Relaxed structures from a DFT study of these cases:
- an O vacancy with added H near the interface of amorphous Al2O3 on bixbyite In2O3(001)
- an O vacancy near the interface of amorphous Al2O3 on bixbyite In2O3(001)

They can include metastable forms and reference structures, such as a clean host or a free molecule. Learned potentials proposed many of the starting structures, and made any amorphous part.

A periodic cell (Al44HIn48O137, charge +1), relaxed in r2SCAN:
230
Lattice="10.1571 0 0 0 10.1571 0 0 0 26.5713" pbc="T T T"
O 8.805 6.302 0.035
O 6.481 4.064 0.091
O 1.817 4.357 0.099
O 3.81 9.591 0.293
In 2.688 7.901 0.985
In 0.145 9.844 1.031
In 7.823 2.674 1.104
In 0.045 4.909 1.126
In 7.574 7.764 1.138
In 5.261 0.614 1.21
In 2.682 2.764 1.164
In 5.355 5.454 1.289
O 9.298 1.24 2.07
O 1.212 6.442 2.08
O 6.265 9.112 2.116
O 4.144 4.063 2.18
O 3.997 6.835 2.321
O 1.676 9.23 2.393
O 3.625 1.364 2.515
O 8.692 4.107 2.492
O 6.788 6.352 2.534
O 9.048 8.664 2.457
O 6.47 1.757 2.613
O 1.335 3.648 2.613
In 7.794 0.128 3.315
In 2.637 5.258 3.302
In 0.463 7.765 3.629
In 4.883 2.7 3.745
In 9.96 2.674 3.674
In 5.508 7.78 3.678
In 2.646 0.178 3.991
In 7.776 5.225 4.075
O 8.727 1.272 4.85
O 1.335 1.725 4.824
O 6.419 3.682 4.823
O 9.096 6.812 4.793
O 3.981 8.739 4.751
O 3.637 4.15 4.886
O 1.709 6.37 4.856
O 6.776 9.196 4.851
O 6.305 6.445 5.237
O 1.234 9.118 5.188
O 4.085 1.345 5.259
O 9.199 4.032 5.258
In 0.142 0.498 6.217
In 2.676 2.712 6.227
In 7.764 2.693 6.228
In 5.209 4.903 6.243
In 0.148 5.588 6.224
In 2.657 7.786 6.213
In 7.748 7.781 6.212
In 5.213 9.974 6.21
O 6.329 1.361 7.176
O 1.263 4.053 7.211
O 4.086 6.443 7.197
O 9.18 9.117 7.174
O 3.635 9.207 7.543
O 1.715 1.278 7.576
O 9.111 1.726 7.633
O 6.793 4.126 7.559
O 8.724 6.359 7.555
O 1.331 6.819 7.642
O 6.403 8.748 7.622
O 4.02 3.663 7.667
In 7.754 0.156 8.403
In 2.678 5.245 8.44
In 0.501 2.693 8.765
In 5.572 2.703 8.777
In 4.865 7.789 8.757
In 9.944 7.781 8.766
In 2.679 0.167 9.11
In 7.771 5.239 9.099
O 6.798 1.276 9.929
O 4.021 1.738 9.94
O 9.126 3.662 9.865
O 6.418 6.819 9.855
O 1.332 8.75 9.889
O 8.719 9.198 9.945
O 1.725 4.117 9.997
O 3.641 6.372 9.977
O 6.37 4.054 10.319
O 9.198 6.423 10.342
O 4.092 9.15 10.318
O 1.259 1.357 10.363
In 5.215 0.524 11.318
In 7.813 2.69 11.271
In 0.164 4.875 11.309
In 5.256 5.6 11.293
In 2.684 7.817 11.302
In 7.734 7.767 11.299
In 0.127 9.973 11.312
In 2.684 2.676 11.36
O 4.134 4.043 12.225
O 6.289 9.115 12.237
O 1.256 6.419 12.345
O 9.198 1.344 12.364
O 6.447 1.799 12.614
O 8.807 4.085 12.639
O 6.793 6.328 12.656
O 4.036 6.891 12.702
O 9.103 8.733 12.663
O 1.688 9.171 12.677
O 1.418 3.66 12.81
O 3.638 1.311 12.856
In 7.682 0.097 13.443
In 2.761 5.3 13.432
In 4.947 2.758 13.819
In 0.402 7.699 13.82
In 10.043 2.68 13.914
In 5.517 7.758 13.935
In 7.926 5.262 14.153
In 2.597 0.038 14.28
O 4.108 4.517 14.902
O 8.961 6.889 14.903
O 6.985 8.921 14.9
O 6.675 3.643 14.973
O 4.181 9.073 15.044
O 8.703 1.119 15.144
O 5.826 1.269 15.146
O 1.127 1.369 15.067
O 2.077 6.272 15.281
O 9.336 4.057 15.381
O 6.297 6.364 15.464
O 1.138 8.854 15.457
Al 7.29 2.079 15.669
Al 10.099 0.075 16.031
Al 7.841 7.845 15.951
Al 4.86 0.165 16.114
Al 5.885 4.765 16.169
Al 3.059 4.964 16.303
O 3.446 1.214 16.428
O 1.65 3.85 16.445
Al 1.668 7.419 16.694
Al 1.916 2.024 16.791
Al 0.046 4.697 16.766
O 9.118 8.924 16.816
O 4.558 4.117 17.243
O 7.338 4.795 17.325
O 0.174 6.459 17.303
O 0.652 0.903 17.446
O 7.259 2.107 17.399
O 5.869 9.834 17.48
O 2.973 6.254 17.593
O 7.409 7.491 17.714
O 1.826 8.62 18.058
Al 9.301 7.692 18.246
O 9.699 3.769 18.311
Al 7.902 3.418 18.437
Al 6.649 0.896 18.587
O 2.327 2.744 18.579
Al 4.079 3.122 18.628
Al 7.22 5.939 18.68
Al 6.066 8.47 18.781
Al 0.847 10.156 18.963
O 5.135 1.839 19.344
Al 2.992 5.825 19.28
Al 0.948 3.561 19.439
Al 2.933 8.72 19.421
O 5.877 6.752 19.543
O 8.697 6.481 19.594
O 9.825 8.856 19.551
O 4.602 9.167 19.55
O 7.208 9.622 19.57
H 10.021 1.127 19.726
O 7.786 1.975 19.725
O 6.867 4.318 19.666
O 4.038 4.462 19.829
O 2.361 0.156 19.92
O 1.479 5.182 19.92
O 2.788 7.232 20.383
Al 4.151 0.615 20.633
Al 8.517 9.312 20.684
Al 6.488 2.554 20.894
Al 5.857 5.399 20.854
Al 9.093 1.952 21.038
O 0.409 2.943 21.033
Al 8.61 6.443 21.371
O 5.721 1.06 21.641
O 3.244 2.257 21.588
Al 3.839 4.042 21.646
Al 1.653 6.029 21.623
O 5.563 3.754 21.82
O 4.425 5.917 21.797
O 7.955 8.081 21.827
O 9.106 0.346 21.858
O 3.771 9.401 21.924
O 7.915 2.852 22.027
O 7.263 5.562 21.955
O 10.09 5.856 22.154
Al 3.925 7.59 22.189
O 2.28 4.477 22.348
Al 1.619 2.721 22.357
O 1.358 0.969 22.875
O 2.317 7.221 22.874
Al 2.914 0.164 23.106
Al 7.08 4.07 23.137
Al 10.064 0.061 23.348
Al 5.766 1.09 23.408
Al 6.961 8.149 23.37
O 5.237 7.648 23.528
Al 10.094 4.903 23.712
O 0.759 3.297 23.944
O 0.063 8.571 23.933
O 6.892 9.894 23.957
O 4.121 1.016 24.065
O 6.273 2.607 24.144
O 8.493 4.575 24.254
O 6.142 5.145 24.303
O 7.962 7.23 24.471
Al 1.737 7.856 24.504
O 2.496 9.448 24.551
O 9.367 1.013 24.711
O 0.855 6.047 24.735
Al 4.898 6.348 24.815
O 3.98 4.618 25.082
Al 7.864 0.279 25.36
Al 0.281 2.326 25.387
Al 5.294 3.393 25.416
Al 2.388 5.29 25.37
Al 7.502 5.658 25.371
Al 9.461 7.704 25.402
O 3.178 6.923 25.507
Al 3.228 0.584 25.649
O 1.598 1.373 26.253
O 6.012 6.707 26.281
O 0.893 8.191 26.316
O 8.58 9.085 26.283
O 4.258 2.116 26.366
O 6.945 1.11 26.538
O 9.504 3.218 26.542

A periodic cell (Al44HIn48O137, charge +3), relaxed in r2SCAN:
230
Lattice="10.1571 0 0 0 10.1571 0 0 0 26.5713" pbc="T T T"
O 1.748 4.245 0.049
O 8.781 6.282 0.037
O 6.465 4.074 0.08
O 3.798 9.537 0.281
In 2.662 7.868 0.998
In 7.798 2.651 1.106
In 0.02 4.866 1.126
In 0.128 9.808 1.054
In 5.245 0.564 1.218
In 2.656 2.717 1.18
In 7.565 7.732 1.171
In 5.325 5.442 1.297
O 9.277 1.215 2.064
O 1.202 6.404 2.059
O 6.255 9.084 2.127
O 4.119 4.027 2.162
O 3.975 6.809 2.33
O 1.662 9.197 2.391
O 3.612 1.322 2.511
O 8.674 4.077 2.487
O 6.767 6.319 2.543
O 9.04 8.634 2.472
O 6.452 1.729 2.6
O 1.314 3.622 2.605
In 7.779 0.104 3.325
In 2.622 5.224 3.305
In 0.453 7.727 3.635
In 9.946 2.643 3.677
In 4.873 2.673 3.74
In 5.493 7.751 3.692
In 2.637 0.147 3.999
In 7.765 5.194 4.079
O 1.327 1.698 4.82
O 6.409 3.65 4.825
O 9.086 6.779 4.797
O 3.97 8.713 4.758
O 8.718 1.244 4.852
O 3.631 4.124 4.879
O 1.699 6.341 4.853
O 6.765 9.17 4.858
O 6.297 6.417 5.244
O 1.224 9.087 5.188
O 4.081 1.319 5.255
O 9.191 4.002 5.257
In 0.136 0.469 6.213
In 2.673 2.685 6.22
In 7.757 2.666 6.227
In 5.202 4.875 6.239
In 0.141 5.556 6.221
In 2.649 7.759 6.213
In 7.74 7.753 6.21
In 5.207 9.952 6.212
O 6.323 1.336 7.188
O 1.262 4.026 7.21
O 4.085 6.42 7.205
O 9.174 9.089 7.178
O 3.634 9.18 7.549
O 1.714 1.251 7.573
O 9.106 1.697 7.633
O 6.79 4.103 7.566
O 8.72 6.334 7.56
O 1.329 6.789 7.643
O 6.402 8.722 7.63
O 4.018 3.638 7.666
In 7.75 0.131 8.392
In 2.683 5.221 8.425
In 0.503 2.664 8.746
In 5.579 2.69 8.771
In 4.863 7.769 8.751
In 9.936 7.755 8.751
In 2.684 0.148 9.101
In 7.773 5.212 9.095
O 6.811 1.253 9.942
O 4.036 1.722 9.94
O 9.139 3.636 9.86
O 6.415 6.803 9.873
O 1.322 8.729 9.876
O 1.739 4.099 9.993
O 3.643 6.342 9.993
O 8.707 9.178 9.956
O 6.388 4.032 10.342
O 9.193 6.404 10.35
O 4.092 9.132 10.329
O 1.267 1.339 10.366
In 5.234 0.512 11.298
In 2.701 2.669 11.332
In 7.841 2.652 11.257
In 0.186 4.86 11.271
In 5.269 5.593 11.293
In 7.728 7.746 11.295
In 2.664 7.785 11.268
In 0.116 9.95 11.279
O 4.147 4.05 12.226
O 6.282 9.115 12.272
O 9.244 1.312 12.407
O 1.236 6.394 12.369
O 6.493 1.772 12.643
O 8.867 4.037 12.615
O 1.656 9.131 12.645
O 6.779 6.333 12.703
O 4.013 6.929 12.73
O 9.085 8.699 12.675
O 3.665 1.31 12.847
O 1.464 3.639 12.818
In 2.768 5.298 13.429
In 7.72 0.073 13.458
In 4.983 2.776 13.777
In 0.358 7.672 13.831
In 10.122 2.664 13.912
In 5.443 7.874 13.909
In 7.981 5.208 14.064
In 2.571 0.01 14.164
O 6.711 3.7 14.948
O 4.124 4.534 14.9
O 6.994 8.915 14.941
O 8.899 6.843 14.977
O 8.756 1.12 15.171
O 1.291 1.398 15.159
O 5.824 1.37 15.218
O 4.134 9.272 15.174
O 2.071 6.304 15.273
O 9.36 4.024 15.38
O 1.063 8.882 15.427
O 6.151 6.434 15.51
Al 7.346 2.138 15.666
Al 7.532 7.562 15.867
Al 0.003 0.189 16.041
Al 5.855 4.781 16.131
Al 4.846 0.345 16.253
Al 3.087 5.002 16.313
O 1.673 3.901 16.455
Al 0.07 4.741 16.738
Al 1.675 7.416 16.684
Al 1.96 2.132 16.924
O 3.668 1.536 16.975
O 4.585 4.192 17.239
O 7.331 4.86 17.303
O 0.175 6.497 17.315
O 9.489 9.171 17.281
O 7.346 2.161 17.408
O 0.636 1.084 17.517
O 5.957 9.899 17.494
O 2.945 6.263 17.605
O 7.471 7.551 17.676
O 1.939 8.667 17.986
O 9.727 3.873 18.312
Al 9.251 7.641 18.295
Al 7.959 3.497 18.418
Al 4.104 2.991 18.465
Al 0.594 9.787 18.522
Al 6.777 0.94 18.596
O 2.314 2.856 18.651
Al 7.167 5.983 18.664
Al 6.005 8.58 18.795
Al 3.077 5.852 19.303
O 5.314 1.915 19.412
Al 0.958 3.659 19.441
O 5.819 6.833 19.488
Al 2.893 8.844 19.464
O 4.518 9.458 19.479
O 8.634 6.453 19.611
O 7.178 9.65 19.634
O 7.966 1.994 19.74
O 6.876 4.321 19.658
O 9.779 8.775 19.689
O 4.09 4.414 19.762
O 1.822 0.076 19.877
O 1.527 5.257 20
O 2.982 7.334 20.303
Al 4.445 0.701 20.745
H 1.539 0.33 20.764
Al 6.532 2.649 20.83
Al 5.789 5.387 20.823
Al 8.472 9.292 20.754
O 0.45 2.738 20.901
Al 9.03 2.044 21.205
Al 8.569 6.42 21.401
O 3.299 2.123 21.483
Al 3.83 3.96 21.541
O 5.901 1.09 21.707
Al 1.597 5.884 21.733
O 4.329 5.854 21.744
O 9.157 0.383 21.812
O 5.541 3.74 21.809
O 3.735 9.428 21.803
O 7.168 5.601 21.935
O 7.934 8.071 21.878
O 7.895 2.977 22.06
Al 3.866 7.549 22.082
O 10.02 5.711 22.166
Al 1.629 2.612 22.316
O 2.287 4.311 22.323
O 1.391 0.847 22.748
O 2.261 7.193 22.801
Al 2.955 0.089 23.107
Al 6.984 4.13 23.167
Al 6.901 8.127 23.397
Al 10.078 10.155 23.35
Al 5.809 1.108 23.476
O 5.157 7.66 23.461
Al 10.019 4.804 23.761
O 0.662 3.167 23.854
O 0.038 8.505 23.912
O 6.889 9.879 23.98
O 4.135 0.963 24.05
O 6.229 2.655 24.164
O 8.411 4.57 24.286
O 6.091 5.229 24.275
O 7.912 7.234 24.499
Al 1.705 7.797 24.502
O 2.476 9.399 24.526
O 9.373 0.953 24.689
O 0.876 5.943 24.679
Al 4.851 6.372 24.824
O 3.979 4.593 25.15
Al 7.869 0.246 25.386
Al 0.268 2.278 25.395
Al 2.382 5.243 25.402
Al 7.433 5.656 25.407
Al 9.415 7.69 25.421
Al 5.249 3.346 25.482
O 3.14 6.895 25.476
Al 3.211 0.536 25.656
O 1.582 1.316 26.232
O 5.967 6.717 26.294
O 0.874 8.133 26.285
O 8.576 9.07 26.314
O 4.226 2.059 26.366
O 6.909 1.106 26.509
O 9.463 3.179 26.512

A periodic cell (Al44HIn48O137, charge +2, net moment 1 μB), relaxed in r2SCAN:
230
Lattice="10.1571 0 0 0 10.1571 0 0 0 26.5713" pbc="T T T"
O 1.774 4.24 0.033
O 8.807 6.29 0.022
O 6.483 4.069 0.062
O 3.82 9.553 0.311
In 2.687 7.878 1.026
In 7.817 2.662 1.113
In 0.046 4.88 1.128
In 0.151 9.833 1.056
In 5.266 0.578 1.238
In 2.669 2.73 1.197
In 7.59 7.744 1.171
In 5.368 5.438 1.316
O 9.29 1.234 2.062
O 1.227 6.417 2.058
O 6.278 9.093 2.127
O 4.139 4.036 2.162
O 4.008 6.81 2.337
O 1.678 9.213 2.4
O 3.627 1.337 2.518
O 8.688 4.096 2.485
O 6.799 6.335 2.545
O 9.06 8.651 2.462
O 6.47 1.745 2.605
O 1.325 3.643 2.605
In 7.797 0.115 3.333
In 2.642 5.242 3.314
In 0.464 7.743 3.639
In 9.955 2.664 3.684
In 5.507 7.766 3.699
In 4.885 2.684 3.753
In 2.644 0.164 4.008
In 7.778 5.209 4.087
O 1.333 1.715 4.819
O 6.418 3.667 4.827
O 9.093 6.8 4.795
O 3.976 8.73 4.756
O 8.725 1.262 4.856
O 3.638 4.136 4.881
O 1.705 6.357 4.852
O 6.772 9.189 4.859
O 6.305 6.431 5.243
O 1.226 9.105 5.191
O 4.085 1.337 5.262
O 9.197 4.017 5.259
In 0.137 0.487 6.22
In 2.671 2.702 6.226
In 7.757 2.683 6.234
In 5.205 4.894 6.244
In 0.144 5.575 6.222
In 2.652 7.778 6.213
In 7.744 7.771 6.215
In 5.209 9.968 6.216
O 6.318 1.355 7.198
O 1.256 4.043 7.211
O 4.083 6.437 7.198
O 9.171 9.111 7.18
O 3.631 9.202 7.548
O 1.704 1.274 7.577
O 9.098 1.717 7.641
O 6.783 4.114 7.571
O 8.72 6.347 7.557
O 1.329 6.809 7.64
O 6.401 8.74 7.631
O 4.01 3.655 7.669
In 7.74 0.154 8.401
In 2.673 5.238 8.425
In 4.858 7.784 8.745
In 9.937 7.774 8.745
In 0.486 2.693 8.754
In 5.56 2.7 8.777
In 2.676 0.17 9.099
In 7.766 5.227 9.091
O 9.117 3.658 9.881
O 6.408 6.808 9.86
O 1.314 8.755 9.875
O 8.697 9.198 9.95
O 6.79 1.268 9.968
O 4.019 1.74 9.961
O 1.716 4.129 9.999
O 3.633 6.358 9.98
O 6.359 4.043 10.346
O 9.187 6.431 10.344
O 4.079 9.144 10.328
O 1.251 1.366 10.368
In 5.212 0.511 11.308
In 2.67 2.699 11.336
In 7.795 2.688 11.274
In 0.158 4.894 11.286
In 5.249 5.608 11.279
In 2.658 7.799 11.26
In 7.72 7.761 11.274
In 0.095 9.982 11.259
O 4.129 4.062 12.246
O 6.278 9.107 12.255
O 9.204 1.349 12.388
O 1.23 6.43 12.377
O 8.783 4.108 12.637
O 1.623 9.152 12.639
O 6.466 1.765 12.705
O 6.775 6.347 12.689
O 4.02 6.915 12.7
O 9.078 8.731 12.665
O 1.428 3.691 12.82
O 3.637 1.34 12.864
In 7.715 0.072 13.414
In 2.761 5.329 13.419
In 4.963 2.802 13.777
In 0.376 7.727 13.824
In 10.002 2.752 13.864
In 5.505 7.777 13.908
In 2.523 0.052 14.133
In 7.942 5.309 14.15
O 4.188 4.612 14.918
O 1.189 1.508 15.025
O 6.718 3.625 15.002
O 8.945 6.956 14.956
O 6.901 9.009 14.954
O 4.06 9.095 15.005
O 8.674 1.158 15.191
O 2.159 6.381 15.292
O 5.583 1.392 15.368
O 9.415 4.192 15.354
O 6.323 6.399 15.513
O 1.1 8.963 15.485
Al 7.191 2.029 15.703
Al 7.791 7.897 15.965
Al 4.719 0.087 16.135
Al 10.021 0.118 16.076
Al 5.875 4.765 16.132
Al 3.132 5.078 16.297
O 1.699 4.006 16.408
Al 1.805 2.242 16.588
Al 0.094 4.865 16.73
Al 1.772 7.512 16.672
O 3.234 1.026 16.818
O 9.055 9 16.855
O 4.567 4.086 17.234
O 0.267 6.607 17.329
O 0.646 1.042 17.438
O 7.33 4.74 17.353
O 7.27 2.001 17.472
O 5.678 9.696 17.502
O 3.022 6.277 17.632
O 7.415 7.524 17.743
O 2.228 8.739 17.959
Al 2.127 0.36 18.122
O 9.768 3.829 18.211
Al 9.329 7.783 18.282
Al 8 3.379 18.388
Al 6.457 0.78 18.477
O 2.327 2.721 18.523
Al 4.093 3.128 18.625
Al 7.292 5.951 18.604
Al 6.068 8.381 18.841
H 9.068 1.273 19.009
Al 2.957 5.81 19.299
O 5.178 1.808 19.359
Al 0.953 3.544 19.396
O 5.921 6.6 19.491
O 7.183 9.701 19.543
O 8.541 1.867 19.576
O 8.718 6.359 19.556
Al 2.958 8.7 19.623
O 9.78 8.774 19.648
O 6.876 3.934 19.695
O 4.679 8.973 19.744
O 2.646 0.293 19.78
O 4.042 4.446 19.83
O 1.477 5.112 19.93
O 2.598 7.194 20.39
Al 4.201 0.633 20.731
Al 8.513 9.305 20.683
Al 5.846 5.372 20.837
Al 6.38 2.608 20.907
O 0.507 2.764 20.953
Al 9.142 1.996 21.28
Al 8.616 6.451 21.335
O 3.288 2.272 21.599
Al 1.634 6.053 21.646
O 5.742 1.072 21.667
Al 3.81 4.074 21.658
O 4.412 5.978 21.722
O 7.88 8.072 21.798
O 9.167 0.336 21.851
O 5.518 3.798 21.866
O 7.287 5.501 21.862
O 3.665 9.387 21.908
O 7.83 2.817 21.989
O 10.076 5.848 22.151
Al 3.946 7.597 22.29
Al 1.663 2.695 22.368
O 2.261 4.477 22.351
O 1.383 0.944 22.876
O 2.335 7.205 22.916
Al 2.901 0.119 23.172
Al 7.034 4.115 23.156
Al 10.099 0.018 23.379
Al 6.962 8.158 23.391
Al 5.784 1.098 23.457
O 5.227 7.688 23.571
Al 10.087 4.898 23.725
O 0.7 3.252 23.877
O 0.069 8.53 23.935
O 6.918 9.909 23.951
O 4.137 0.964 24.077
O 6.24 2.65 24.139
O 8.472 4.571 24.224
O 6.149 5.247 24.246
O 7.97 7.236 24.466
Al 1.73 7.812 24.561
O 2.487 9.413 24.596
O 9.378 1 24.697
O 0.889 5.998 24.732
Al 4.904 6.36 24.878
O 4.016 4.6 25.114
Al 7.881 0.277 25.382
Al 0.291 2.325 25.398
Al 2.412 5.254 25.401
Al 7.49 5.66 25.38
Al 9.447 7.705 25.429
Al 5.268 3.328 25.482
O 3.186 6.893 25.54
Al 3.226 0.554 25.695
O 1.593 1.343 26.247
O 6.026 6.705 26.304
O 0.887 8.153 26.316
O 8.58 9.085 26.297
O 4.24 2.073 26.376
O 6.911 1.128 26.501
O 9.468 3.212 26.51

A periodic cell (Al44HIn48O137, charge +3), relaxed in r2SCAN:
230
Lattice="10.1571 0 0 0 10.1571 0 0 0 26.5713" pbc="T T T"
O 1.778 4.299 0.011
O 8.844 6.397 0.042
O 6.493 4.144 0.109
O 3.833 9.637 0.304
In 2.714 7.957 1.03
In 7.827 2.731 1.119
In 0.058 4.947 1.117
In 0.174 9.915 1.061
In 5.284 0.643 1.23
In 2.682 2.796 1.187
In 7.611 7.822 1.174
In 5.372 5.513 1.31
O 9.302 1.296 2.079
O 1.242 6.473 2.058
O 6.287 9.158 2.135
O 4.148 4.101 2.171
O 4.017 6.873 2.347
O 1.69 9.268 2.411
O 3.633 1.394 2.521
O 8.708 4.156 2.494
O 9.076 8.718 2.479
O 6.481 1.8 2.614
O 1.337 3.695 2.603
O 6.811 6.4 2.552
In 7.801 0.167 3.331
In 2.652 5.288 3.306
In 0.469 7.783 3.631
In 4.884 2.727 3.745
In 9.968 2.71 3.677
In 5.522 7.81 3.693
In 2.657 0.201 4.004
In 7.776 5.246 4.08
O 1.333 1.743 4.818
O 6.419 3.699 4.829
O 1.706 6.382 4.85
O 9.101 6.827 4.795
O 3.983 8.755 4.761
O 8.733 1.296 4.859
O 3.634 4.165 4.888
O 6.783 9.221 4.863
O 6.301 6.457 5.249
O 1.238 9.131 5.193
O 4.091 1.362 5.263
O 9.193 4.043 5.262
In 0.137 0.503 6.207
In 2.671 2.716 6.219
In 7.759 2.701 6.225
In 5.205 4.909 6.24
In 0.146 5.591 6.211
In 2.651 7.79 6.206
In 7.744 7.787 6.204
In 5.207 9.98 6.208
O 6.321 1.362 7.183
O 1.247 4.045 7.21
O 4.071 6.436 7.201
O 9.176 9.117 7.17
O 3.632 9.201 7.545
O 1.708 1.274 7.574
O 9.097 1.721 7.638
O 6.774 4.114 7.569
O 8.709 6.348 7.551
O 1.326 6.806 7.634
O 6.394 8.743 7.626
O 4.007 3.656 7.668
In 7.74 0.151 8.376
In 2.661 5.225 8.419
In 0.493 2.682 8.748
In 4.853 7.771 8.732
In 9.921 7.757 8.732
In 5.546 2.687 8.762
In 2.658 0.139 9.093
In 7.753 5.221 9.084
O 6.387 6.788 9.846
O 6.768 1.239 9.939
O 9.105 3.635 9.865
O 1.304 8.715 9.86
O 8.677 9.175 9.928
O 4.009 1.71 9.951
O 1.72 4.098 10.004
O 3.628 6.317 9.981
O 6.34 4.025 10.331
O 9.176 6.407 10.341
O 4.057 9.098 10.318
O 1.24 1.33 10.358
In 7.774 2.657 11.237
In 2.644 7.728 11.25
In 0.075 9.951 11.234
In 5.203 0.457 11.285
In 2.671 2.639 11.344
In 0.123 4.842 11.282
In 5.239 5.58 11.291
In 7.69 7.748 11.258
O 9.156 1.3 12.349
O 4.156 4.019 12.302
O 6.242 9.069 12.28
O 1.194 6.353 12.404
O 6.469 1.724 12.649
O 8.73 4.065 12.631
O 6.781 6.333 12.644
O 9.045 8.723 12.633
O 1.601 9.073 12.575
O 3.987 6.839 12.728
O 3.653 1.221 12.833
O 1.351 3.59 12.761
In 7.676 0.043 13.44
In 2.709 5.194 13.407
In 5.011 2.671 13.79
In 9.921 2.656 13.836
In 0.3 7.697 13.772
In 5.503 7.699 13.959
In 7.874 5.26 14.136
In 2.595 9.998 14.081
O 1.243 1.374 14.895
O 3.444 3.63 14.923
O 8.872 6.923 14.918
O 6.946 8.929 14.966
O 6.746 3.555 15.081
O 4.132 9.073 15.108
O 8.763 1.083 15.205
O 5.769 1.263 15.288
O 9.419 4.082 15.345
O 5.972 6.054 15.282
O 2.423 6.199 15.265
O 1.174 8.826 15.399
Al 2.336 2.479 15.738
Al 7.307 1.976 15.765
Al 7.994 8.032 16.017
Al 0.079 0.109 16.146
Al 4.803 0.133 16.182
Al 6.163 4.711 16.34
Al 3.153 4.937 16.374
O 1.67 3.881 16.597
Al 1.823 7.253 16.648
O 3.334 1.251 16.671
Al 0.052 4.665 16.801
O 9.226 8.956 16.916
O 4.682 4.114 17.13
O 0.247 6.423 17.175
O 7.579 4.834 17.441
O 7.316 2.083 17.512
O 7.125 7.535 17.474
O 0.684 0.941 17.578
O 2.956 6.137 17.669
O 5.63 9.895 17.663
O 1.583 8.425 18.033
Al 2.278 1.162 18.157
Al 9.984 7.917 18.298
O 9.811 3.828 18.42
Al 4.268 3.299 18.646
Al 8.053 3.37 18.558
Al 7.615 6.22 18.558
Al 6.602 0.888 18.687
Al 5.94 8.309 18.683
O 2.537 2.807 18.789
O 4.233 7.922 19.026
H 9.982 10.097 19.049
O 5.223 1.951 19.4
Al 2.713 8.716 19.369
O 3.002 0.285 19.498
Al 1.114 3.715 19.486
Al 3.335 6.221 19.45
O 9.037 6.781 19.519
O 9.701 9.296 19.546
O 6.357 6.744 19.628
O 4.334 4.631 19.749
O 6.901 9.573 19.687
O 7.987 1.844 19.85
O 6.978 4.124 19.76
O 1.856 5.172 20.065
O 2.238 7.489 20.493
Al 8.339 9.514 20.719
Al 4.194 1.005 20.771
Al 5.981 5.447 20.759
Al 6.568 2.738 20.933
O 0.499 2.856 20.957
Al 9.093 2.109 21.273
Al 8.693 6.603 21.348
O 4.356 6.252 21.369
O 3.275 2.414 21.502
Al 3.841 4.21 21.529
O 5.772 1.263 21.703
Al 1.72 6.168 21.677
O 3.819 9.564 21.785
O 9.166 0.456 21.88
O 5.553 3.962 21.868
O 7.367 5.649 21.893
O 8.002 8.207 21.85
O 7.919 3.003 22.139
O 10.145 5.928 22.146
Al 3.984 7.764 22.237
Al 1.679 2.819 22.392
O 2.392 4.569 22.47
O 1.455 1.024 22.842
O 2.464 7.283 22.987
Al 2.972 0.175 23.128
Al 7.073 4.261 23.192
Al 10.144 0.119 23.366
Al 6.998 8.26 23.393
Al 5.819 1.238 23.478
O 5.26 7.764 23.523
Al 10.111 5.002 23.733
O 0.705 3.342 23.882
O 0.134 8.632 23.941
O 4.15 1.089 24.047
O 6.93 10.014 23.957
O 6.259 2.78 24.18
O 8.507 4.717 24.284
O 6.179 5.394 24.259
O 8.003 7.376 24.497
Al 1.785 7.902 24.574
O 2.568 9.488 24.563
O 9.42 1.08 24.701
O 0.924 6.102 24.743
Al 4.927 6.478 24.904
O 4.077 4.723 25.218
Al 7.916 0.366 25.38
Al 0.313 2.414 25.403
Al 2.444 5.341 25.407
Al 7.525 5.805 25.386
Al 9.498 7.816 25.436
Al 5.29 3.415 25.524
O 3.214 6.989 25.587
Al 3.251 0.641 25.674
O 1.613 1.414 26.246
O 6.06 6.817 26.329
O 0.932 8.265 26.326
O 8.623 9.188 26.319
O 4.258 2.144 26.382
O 6.933 1.199 26.507
O 9.482 3.272 26.531
